Relaxed crystal structures

Sr7Ag2Al12O24 (R3m), relaxed in r2SCAN:
{"group": "R3m", "cell": {"a": 13.416, "c": 16.355}, "sites": [["Ag", "3a", 0, 0, 0], ["Ag", "3a", 0, 0, 0.4341], ["Sr", "3a", 0, 0, 0.2187], ["Sr", "9b", -0.1556, 0.1556, -0.0999], ["Sr", "9b", -0.1567, 0.1567, 0.3999], ["Al", "18c", 0.0004, 0.2502, 0.2284], ["Al", "18c", 0, 0.2497, 0.7292], ["O", "9b", -0.1101, 0.1101, 0.2463], ["O", "9b", -0.1168, 0.1168, 0.7507], ["O", "9b", -0.2052, 0.2052, 0.0373], ["O", "9b", -0.2173, 0.2173, 0.5352], ["O", "18c", 0.3285, 0.3281, 0.8159], ["O", "18c", 0.3224, 0.323, 0.3163]]}

Li3SrAlTe4 (Pnma), relaxed in r2SCAN:
{"group": "Pnma", "cell": {"a": 15.422, "b": 9.242, "c": 7.664}, "sites": [["Sr", "4c", 0.993, 0.25, 0.9891], ["Al", "4c", 0.1722, 0.25, 0.3673], ["Li", "4c", 0.1847, 0.75, 0.3729], ["Li", "8d", 0.0861, -0.0078, 0.6231], ["Te", "8d", 0.0881, 0.0146, 0.2566], ["Te", "4c", 0.1601, 0.25, 0.7072], ["Te", "4c", 0.1724, 0.75, 0.7374]]}

Li3SrAlTe4 (P-43m), relaxed in r2SCAN:
{"group": "P-43m", "cell": {"a": 6.699}, "sites": [["Al", "1a", 0, 0, 0], ["Sr", "1b", 0.5, 0.5, 0.5], ["Li", "3d", 0.5, 0, 0], ["Te", "4e", 0.2245, 0.2245, 0.2245]]}

Sr3Al2O5Te (P213), relaxed in r2SCAN:
{"group": "P2_13", "cell": {"a": 9.468}, "sites": [["Sr", "12b", 0.4101, 0.9915, 0.2436], ["Al", "4a", 0.0779, 0.0779, 0.0779], ["Al", "4a", 0.6142, 0.6142, 0.6142], ["O", "4a", 0.971, 0.971, 0.971], ["O", "4a", 0.5091, 0.5091, 0.5091], ["O", "12b", 0.1421, 0.9588, 0.2126], ["Te", "4a", 0.3038, 0.3038, 0.3038]]}

Sr4Al6O11Te (Cm), relaxed in r2SCAN:
{"group": "Cm", "cell": {"a": 9.436, "b": 12.865, "c": 8.169, "beta": 125.14}, "sites": [["Sr", "2a", 0, 0, 0], ["Sr", "2a", 0.4328, 0, 0.819], ["Sr", "4b", 0.1343, 0.2863, 0.4097], ["Al", "4b", 0.0395, 0.1096, 0.6493], ["Al", "4b", 0.2958, 0.3719, 0.1569], ["Al", "4b", 0.4159, 0.249, 0.8996], ["O", "2a", 0.7923, 0, 0.0896], ["O", "4b", 0.0781, 0.3428, 0.0282], ["O", "4b", 0.2344, 0.1746, 0.7223], ["O", "4b", 0.3922, 0.3394, 0.4061], ["O", "4b", 0.4223, 0.3129, 0.0916], ["O", "4b", 0.4427, 0.3476, 0.7708], ["Te", "2a", 0.417, 0, 0.3982]]}

Sr8Al12O21Te2 (Pm), relaxed in r2SCAN:
{"group": "Pm", "cell": {"a": 9.405, "b": 12.637, "c": 8.189, "beta": 125}, "sites": [["Sr", "1a", 0, 0, 0], ["Sr", "1a", 0.3943, 0, 0.7864], ["Te", "1a", 0.4076, 0, 0.3927], ["Sr", "1b", 0.476, 0.5, -0.0074], ["Sr", "1b", 0.9131, 0.5, 0.8243], ["Te", "1b", 0.8903, 0.5, 0.3983], ["O", "1b", 0.2643, 0.5, 0.0796], ["Sr", "2c", 0.1085, 0.2835, 0.3974], ["Sr", "2c", 0.6217, 0.2176, 0.4077], ["Al", "2c", 0.0182, 0.1096, 0.6387], ["Al", "2c", 0.5201, 0.3902, 0.6461], ["Al", "2c", 0.2747, 0.3693, 0.153], ["Al", "2c", 0.7783, 0.107, 0.1566], ["Al", "2c", 0.4003, 0.245, 0.8951], ["Al", "2c", 0.8942, 0.2458, 0.8991], ["O", "2c", 0.0577, 0.3382, 0.0399], ["O", "2c", 0.5614, 0.149, 0.0156], ["O", "2c", 0.2158, 0.1728, 0.7125], ["O", "2c", 0.7171, 0.3246, 0.725], ["O", "2c", 0.3768, 0.3387, 0.4032], ["O", "2c", 0.8727, 0.1619, 0.3966], ["O", "2c", 0.3992, 0.3091, 0.0834], ["O", "2c", 0.9004, 0.1692, 0.0809], ["O", "2c", 0.424, 0.3471, 0.7675], ["O", "2c", 0.9257, 0.1534, 0.7634]]}

Sr8Al12O21Te2 (Cm), relaxed in r2SCAN:
{"group": "Cm", "cell": {"a": 13.416, "b": 12.64, "c": 9.401, "beta": 90.06}, "sites": [["Te", "2a", 0, 0, 0], ["Te", "2a", 0.474, 0, 0.4899], ["Sr", "2a", 0.207, 0, 0.201], ["Sr", "2a", 0.793, 0, 0.1942], ["Sr", "2a", 0.6785, 0, 0.6902], ["Sr", "2a", 0.2823, 0, 0.7185], ["Sr", "4b", -0.007, 0.2123, 0.7814], ["Sr", "4b", 0.4882, 0.2211, 0.2831], ["Al", "4b", 0.1119, 0.1099, 0.4985], ["Al", "4b", 0.8688, 0.1062, 0.496], ["Al", "4b", 0.6091, 0.1095, -0.003], ["Al", "4b", 0.3652, 0.1316, -0.0026], ["Al", "4b", 0.2379, 0.2556, 0.2516], ["Al", "4b", 0.2378, 0.2562, 0.7423], ["O", "2a", 0.3312, 0, 0.9727], ["O", "4b", -0.0106, 0.1596, 0.5218], ["O", "4b", 0.4896, 0.1647, 0.0208], ["O", "4b", 0.3078, 0.164, 0.1565], ["O", "4b", 0.6722, 0.1505, 0.1522], ["O", "4b", 0.7984, 0.1469, 0.6435], ["O", "4b", 0.1723, 0.1549, 0.6552], ["O", "4b", 0.1465, 0.3284, 0.8355], ["O", "4b", 0.8312, 0.3089, 0.8372], ["O", "4b", 0.6509, 0.323, 0.3419], ["O", "4b", 0.3298, 0.331, 0.3369]]}

Sr8Al12O21Te2 (Cm), relaxed in r2SCAN:
{"group": "Cm", "cell": {"a": 12.892, "b": 13.178, "c": 9.434, "beta": 89.88}, "sites": [["Te", "2a", 0, 0, 0], ["Te", "2a", 0.5098, 0, 0.4912], ["Sr", "4b", 0.0067, 0.212, 0.1993], ["Sr", "4b", 0.5078, 0.2036, 0.7108], ["Sr", "2a", 0.211, 0, 0.7903], ["Sr", "2a", 0.7952, 0, 0.7735], ["Sr", "2a", 0.7299, 0, 0.2829], ["Sr", "2a", 0.2944, 0, 0.2801], ["Al", "4b", 0.1128, 0.1089, 0.4961], ["Al", "4b", 0.8994, 0.1235, 0.4941], ["Al", "4b", 0.637, 0.126, -0.0053], ["Al", "4b", 0.3785, 0.1251, -0.0042], ["Al", "4b", 0.256, 0.2469, 0.2559], ["Al", "4b", 0.2557, 0.2464, 0.7345], ["O", "4b", 0.5074, 0.159, 0.9707], ["O", "2a", 0.8487, 0, 0.5194], ["O", "2a", 0.672, 0, 0.0185], ["O", "2a", 0.3421, 0, 0.0198], ["O", "4b", 0.168, 0.316, 0.1549], ["O", "4b", 0.8471, 0.3212, 0.1584], ["O", "4b", 0.6577, 0.3238, 0.6499], ["O", "4b", 0.3544, 0.3106, 0.6452], ["O", "4b", 0.3208, 0.156, 0.8351], ["O", "4b", 0.6912, 0.1592, 0.8307], ["O", "4b", 0.8329, 0.1619, 0.3393], ["O", "4b", 0.1802, 0.1545, 0.3418]]}

Sr8Al12O21Te2 (P1), relaxed in r2SCAN:
{"group": "P1", "cell": {"a": 9.321, "b": 9.311, "c": 9.304, "alpha": 90.7, "beta": 89.24, "gamma": 89.46}, "sites": [["Te", "1a", 0, 0, 0], ["Te", "1a", 0.5247, 0.5351, 0.5012], ["Sr", "1a", 0.2045, 0.2283, 0.1879], ["Sr", "1a", 0.7849, 0.8031, 0.2215], ["Sr", "1a", 0.7986, 0.2196, 0.8004], ["Sr", "1a", 0.2238, 0.8033, 0.7789], ["Sr", "1a", 0.7332, 0.7354, 0.7212], ["Sr", "1a", 0.3296, 0.319, 0.7088], ["Sr", "1a", 0.2992, 0.7209, 0.2908], ["Sr", "1a", 0.7267, 0.3067, 0.2967], ["Al", "1a", 0.2622, 0.0362, 0.4887], ["Al", "1a", 0.0277, 0.27, 0.5124], ["Al", "1a", 0.491, 0.0223, 0.2762], ["Al", "1a", 0.0154, 0.504, 0.7278], ["Al", "1a", 0.2567, 0.5176, -0.0094], ["Al", "1a", 0.7629, 0.515, 0.0023], ["Al", "1a", 0.0171, 0.7729, 0.4987], ["Al", "1a", 0.5088, 0.0189, 0.75], ["Al", "1a", 0.7648, 0.0243, 0.5047], ["Al", "1a", 0.5044, 0.7716, 0.0057], ["Al", "1a", 0.5107, 0.2646, 0.0092], ["Al", "1a", 0.0088, 0.5131, 0.2527], ["O", "1a", 0.8581, 0.8653, 0.4713], ["O", "1a", 0.8597, 0.182, 0.5384], ["O", "1a", 0.1786, 0.8658, 0.5144], ["O", "1a", 0.4708, 0.1739, 0.1665], ["O", "1a", 0.48, 0.8632, 0.8458], ["O", "1a", 0.5199, 0.8615, 0.1721], ["O", "1a", 0.5397, 0.1773, 0.8449], ["O", "1a", 0.1603, 0.4866, 0.1465], ["O", "1a", 0.862, 0.4847, 0.8422], ["O", "1a", 0.1768, 0.5321, 0.8227], ["O", "1a", 0.847, 0.5414, 0.1669], ["O", "1a", 0.6653, 0.6749, 0.9794], ["O", "1a", 0.3545, 0.359, 0.9725], ["O", "1a", 0.3452, 0.677, 0.0238], ["O", "1a", 0.6716, 0.3548, 0.0333], ["O", "1a", 0.9912, 0.6796, 0.6585], ["O", "1a", 0.9949, 0.3485, 0.3406], ["O", "1a", 0.0429, 0.6705, 0.3444], ["O", "1a", 0.6739, 0.9909, 0.6649], ["O", "1a", 0.6629, 0.0508, 0.3511], ["O", "1a", 0.3534, 0.0553, 0.6548]]}
